Relaxed structures from a DFT study of the reaction N2H4(g) → NH2* + NH2* (dissociative adsorption; NH2 goes to the N rest atom and NH2 to the Ga adatom) at an adatom and the nearest rest atom (bare Ga and bare N) on clean GaN(000-1)-2×2 with Ga adatoms

They can include metastable forms and reference structures, such as a clean host or a free molecule. Learned potentials proposed many of the starting structures, and made any amorphous part.

A slab (Ga51H22N53), relaxed in r2SCAN+rVV10 with the first 45 atoms held:
126
Lattice="11.0051 0 0 -5.5026 9.5307 0 0 0 27.5" pbc="T T F"
H 0.884 0.057 6
H 2.359 0.795 6
H 7.762 2.325 6
H 6.386 3.234 6
H 7.861 3.972 6
H 2.26 5.502 6
H 0.884 6.411 6
H 2.359 7.149 6
H -3.243 8.679 6
N 1.834 0 6.337
N 7.337 3.177 6.337
N 1.834 6.354 6.337
H 7.337 0 6.707
H -0.917 1.588 6.707
H 4.586 1.588 6.707
H 1.834 3.177 6.707
H -0.917 4.765 6.707
H 4.585 4.765 6.707
H -3.668 6.354 6.707
H -0.917 7.942 6.707
H 4.585 7.942 6.707
Ga 1.834 0 8.277
Ga 7.337 0 8.277
Ga -0.917 1.588 8.277
Ga 4.586 1.588 8.277
Ga 1.834 3.177 8.277
Ga 7.337 3.177 8.277
Ga -0.917 4.765 8.277
Ga 4.585 4.765 8.277
Ga -3.668 6.354 8.277
Ga 1.834 6.354 8.277
Ga -0.917 7.942 8.277
Ga 4.585 7.942 8.277
N 3.668 0 8.915
N 9.171 0 8.915
N 0.917 1.588 8.915
N 6.42 1.588 8.915
N -1.834 3.177 8.915
N 3.668 3.177 8.915
N 0.917 4.765 8.915
N 6.42 4.765 8.915
N -1.834 6.354 8.915
N 3.668 6.354 8.915
N -4.585 7.942 8.915
N 0.917 7.942 8.915
Ga 9.169 0.005 10.854
Ga 0.918 1.585 10.854
Ga 6.428 1.591 10.867
Ga 3.667 3.181 10.853
Ga 9.163 3.171 10.865
Ga 0.925 4.767 10.865
Ga 6.421 4.763 10.855
Ga 3.664 6.348 10.866
Ga -1.839 6.359 10.852
Ga -4.578 7.943 10.867
Ga 0.919 7.94 10.854
Ga -1.839 9.525 10.866
N 1.829 0.009 11.521
N -0.906 1.59 11.517
N 4.587 1.586 11.47
N 1.828 3.165 11.511
N 7.332 3.187 11.528
N -0.919 4.764 11.465
N 4.599 4.766 11.516
N 7.331 6.342 11.522
N 1.829 6.364 11.518
N -0.906 7.941 11.516
N 4.587 7.942 11.47
N 1.828 9.521 11.516
Ga 4.585 1.591 13.394
Ga -0.917 4.765 13.384
Ga 4.584 7.939 13.395
Ga 1.822 0.019 13.472
Ga -0.893 1.59 13.469
Ga 1.826 3.153 13.463
Ga 7.323 3.203 13.483
Ga 4.608 4.766 13.471
Ga 7.323 6.327 13.477
Ga 1.825 6.378 13.47
Ga -0.891 7.941 13.469
Ga 1.822 9.51 13.468
N 3.671 0.001 14.034
N 9.173 -0.001 14.036
N 6.419 1.589 14.036
N -1.83 3.184 14.046
N 3.671 3.174 14.031
N 0.91 4.764 14.012
N -1.831 6.346 14.043
N 3.672 6.357 14.034
N 6.418 7.94 14.037
N 0.916 1.586 14.256
N 6.414 4.765 14.28
N 0.916 7.945 14.258
Ga 0.831 4.766 15.924
Ga 3.735 0.108 15.953
Ga 6.293 1.59 15.954
Ga 3.713 3.086 15.959
Ga -1.767 3.289 15.964
Ga -1.768 6.244 15.961
Ga 3.709 6.444 15.963
Ga 6.291 7.936 15.955
Ga 3.734 9.422 15.956
Ga 0.933 1.601 16.322
Ga 0.93 7.923 16.333
Ga 6.391 4.765 16.37
N 4.582 1.596 16.646
N 7.396 0.101 16.718
N 9.975 1.594 16.731
N 7.399 3.079 16.727
N 1.891 3.277 16.715
N -0.886 4.768 16.672
N 1.888 6.247 16.714
N -3.607 6.45 16.727
N -1.032 7.939 16.725
N 4.58 7.933 16.65
N -3.61 9.428 16.714
N 4.439 4.764 16.759
Ga 8.248 1.583 17.653
Ga 2.725 4.76 17.724
Ga -2.755 7.947 17.652
H -0.08 4.62 18.557
H 0.62 3.255 18.993
N 0.401 4.179 19.37
N 1.707 4.831 19.493
H 1.52 5.816 19.668
H 2.143 4.464 20.333

A slab (Ga51H22N53), relaxed in r2SCAN+rVV10 with the first 45 atoms held:
126
Lattice="11.0051 0 0 -5.5026 9.5307 0 0 0 27.5" pbc="T T F"
H 0.884 0.057 6
H 2.359 0.795 6
H 7.762 2.325 6
H 6.386 3.234 6
H 7.861 3.972 6
H 2.26 5.502 6
H 0.884 6.411 6
H 2.359 7.149 6
H -3.243 8.679 6
N 1.834 0 6.337
N 7.337 3.177 6.337
N 1.834 6.354 6.337
H 7.337 0 6.707
H -0.917 1.588 6.707
H 4.586 1.588 6.707
H 1.834 3.177 6.707
H -0.917 4.765 6.707
H 4.585 4.765 6.707
H -3.668 6.354 6.707
H -0.917 7.942 6.707
H 4.585 7.942 6.707
Ga 1.834 0 8.277
Ga 7.337 0 8.277
Ga -0.917 1.588 8.277
Ga 4.586 1.588 8.277
Ga 1.834 3.177 8.277
Ga 7.337 3.177 8.277
Ga -0.917 4.765 8.277
Ga 4.585 4.765 8.277
Ga -3.668 6.354 8.277
Ga 1.834 6.354 8.277
Ga -0.917 7.942 8.277
Ga 4.585 7.942 8.277
N 3.668 0 8.915
N 9.171 0 8.915
N 0.917 1.588 8.915
N 6.42 1.588 8.915
N -1.834 3.177 8.915
N 3.668 3.177 8.915
N 0.917 4.765 8.915
N 6.42 4.765 8.915
N -1.834 6.354 8.915
N 3.668 6.354 8.915
N -4.585 7.942 8.915
N 0.917 7.942 8.915
Ga 9.167 0.005 10.855
Ga 0.918 1.585 10.854
Ga 6.429 1.588 10.864
Ga 3.665 3.182 10.853
Ga 9.165 3.171 10.866
Ga 0.924 4.768 10.865
Ga 6.422 4.762 10.853
Ga 3.662 6.35 10.865
Ga -1.836 6.359 10.854
Ga -4.578 7.945 10.866
Ga 0.919 7.94 10.855
Ga -1.839 9.523 10.865
N 1.831 0.009 11.524
N -0.905 1.588 11.517
N 4.588 1.584 11.463
N 1.826 3.166 11.511
N 7.33 3.184 11.523
N -0.918 4.764 11.47
N 4.598 4.767 11.51
N 7.331 6.344 11.515
N 1.828 6.364 11.521
N -0.904 7.943 11.523
N 4.587 7.942 11.469
N 1.827 9.52 11.523
Ga 4.587 1.586 13.382
Ga -0.915 4.766 13.394
Ga 4.583 7.939 13.393
Ga 1.823 0.023 13.478
Ga -0.89 1.587 13.47
Ga 1.816 3.156 13.463
Ga 7.323 3.197 13.474
Ga 4.612 4.771 13.462
Ga 7.326 6.332 13.467
Ga 1.823 6.374 13.475
Ga -0.888 7.943 13.478
Ga 1.819 9.505 13.479
N 3.675 0.007 14.047
N 6.411 1.587 14.048
N -1.833 3.178 14.035
N 3.672 3.171 14.003
N 0.913 4.766 14.031
N -1.833 6.354 14.036
N 3.67 6.358 14.033
N 6.417 7.942 14.035
N 3.669 9.528 14.037
N 0.917 1.588 14.264
N 6.423 4.765 14.256
N 0.92 7.937 14.281
Ga 3.716 3.103 15.911
Ga 3.73 0.116 15.966
Ga 6.288 1.591 15.968
Ga -1.77 3.287 15.953
Ga 0.814 4.759 15.958
Ga -1.77 6.247 15.955
Ga 3.726 6.434 15.961
Ga 6.292 7.942 15.954
Ga 3.73 9.416 15.955
Ga 0.929 1.606 16.347
Ga 6.397 4.767 16.327
Ga 0.931 7.916 16.369
N -0.909 4.767 16.646
N 7.389 0.102 16.73
N 4.566 1.621 16.675
N 9.973 1.587 16.716
N 7.393 3.075 16.726
N 1.901 3.279 16.711
N 4.468 4.759 16.706
N -3.611 6.454 16.719
N -1.033 7.948 16.729
N 4.58 7.931 16.653
N -3.61 9.429 16.721
N 1.906 6.225 16.762
Ga 8.265 1.587 17.649
Ga 2.756 4.727 17.711
Ga -2.756 7.94 17.653
H 4.003 2.466 18.523
N 3.83 2.755 19.504
N 3.462 4.16 19.542
H 4.274 4.767 19.652
H 4.726 2.663 19.972
H 2.844 4.297 20.336

A slab (Ga51H22N53), relaxed in r2SCAN+rVV10 with the first 45 atoms held:
126
Lattice="11.0051 0 0 -5.5026 9.5307 0 0 0 27.5" pbc="T T F"
H 0.884 0.057 6
H 2.359 0.795 6
H 7.762 2.325 6
H 6.386 3.234 6
H 7.861 3.972 6
H 2.26 5.502 6
H 0.884 6.411 6
H 2.359 7.149 6
H -3.243 8.679 6
N 1.834 0 6.337
N 7.337 3.177 6.337
N 1.834 6.354 6.337
H 7.337 0 6.707
H -0.917 1.588 6.707
H 4.586 1.588 6.707
H 1.834 3.177 6.707
H -0.917 4.765 6.707
H 4.585 4.765 6.707
H -3.668 6.354 6.707
H -0.917 7.942 6.707
H 4.585 7.942 6.707
Ga 1.834 0 8.277
Ga 7.337 0 8.277
Ga -0.917 1.588 8.277
Ga 4.586 1.588 8.277
Ga 1.834 3.177 8.277
Ga 7.337 3.177 8.277
Ga -0.917 4.765 8.277
Ga 4.585 4.765 8.277
Ga -3.668 6.354 8.277
Ga 1.834 6.354 8.277
Ga -0.917 7.942 8.277
Ga 4.585 7.942 8.277
N 3.668 0 8.915
N 9.171 0 8.915
N 0.917 1.588 8.915
N 6.42 1.588 8.915
N -1.834 3.177 8.915
N 3.668 3.177 8.915
N 0.917 4.765 8.915
N 6.42 4.765 8.915
N -1.834 6.354 8.915
N 3.668 6.354 8.915
N -4.585 7.942 8.915
N 0.917 7.942 8.915
Ga 9.166 0.004 10.855
Ga 0.919 1.585 10.854
Ga 6.429 1.588 10.865
Ga 3.666 3.182 10.853
Ga 9.165 3.172 10.866
Ga 0.923 4.769 10.865
Ga 6.422 4.762 10.854
Ga 3.662 6.349 10.866
Ga -1.836 6.36 10.855
Ga -4.578 7.944 10.866
Ga 0.918 7.94 10.856
Ga -1.838 9.523 10.864
N 1.832 0.009 11.522
N -0.906 1.588 11.513
N 4.588 1.584 11.465
N 1.826 3.167 11.51
N 7.33 3.183 11.523
N -0.918 4.764 11.47
N 4.598 4.767 11.512
N 7.331 6.344 11.515
N 1.828 6.365 11.521
N -0.904 7.944 11.525
N 4.587 7.942 11.469
N 1.826 9.52 11.525
Ga 4.587 1.586 13.384
Ga -0.913 4.767 13.394
Ga 4.583 7.94 13.393
Ga 1.826 0.02 13.474
Ga -0.896 1.586 13.464
Ga 1.816 3.159 13.461
Ga 7.322 3.196 13.475
Ga 4.612 4.77 13.464
Ga 7.326 6.331 13.467
Ga 1.823 6.373 13.476
Ga -0.886 7.945 13.482
Ga 1.817 9.505 13.481
N -1.833 3.178 14.033
N 3.671 3.17 14.006
N 0.913 4.766 14.034
N -1.832 6.354 14.034
N 3.67 6.358 14.031
N 6.418 7.942 14.033
N 3.667 9.529 14.034
N 3.675 0.009 14.054
N 6.409 1.587 14.052
N 0.915 1.584 14.249
N 6.424 4.765 14.256
N 0.921 7.936 14.286
Ga 3.711 3.098 15.914
Ga 3.735 0.121 15.977
Ga 6.285 1.593 15.973
Ga -1.771 3.288 15.952
Ga 0.817 4.756 15.964
Ga -1.767 6.246 15.952
Ga 3.728 6.436 15.96
Ga 6.292 7.943 15.952
Ga 3.726 9.418 15.953
Ga 0.921 1.602 16.307
Ga 6.402 4.767 16.33
Ga 0.934 7.915 16.38
N -0.909 4.767 16.646
N 4.58 7.936 16.645
N 7.389 0.102 16.731
N 4.566 1.628 16.695
N 9.972 1.588 16.712
N 7.395 3.075 16.725
N 1.887 3.271 16.703
N 4.472 4.763 16.695
N -3.61 6.454 16.712
N -1.031 7.948 16.731
N -3.609 9.432 16.727
N 1.915 6.217 16.771
Ga 8.265 1.589 17.651
Ga 2.788 4.722 17.719
Ga -2.756 7.93 17.65
H 4.07 2.947 18.699
H 1.698 2.561 18.995
N 3.397 3.503 19.256
N 2.335 2.68 19.785
H 2.727 1.758 19.958
H 3.885 3.943 20.03
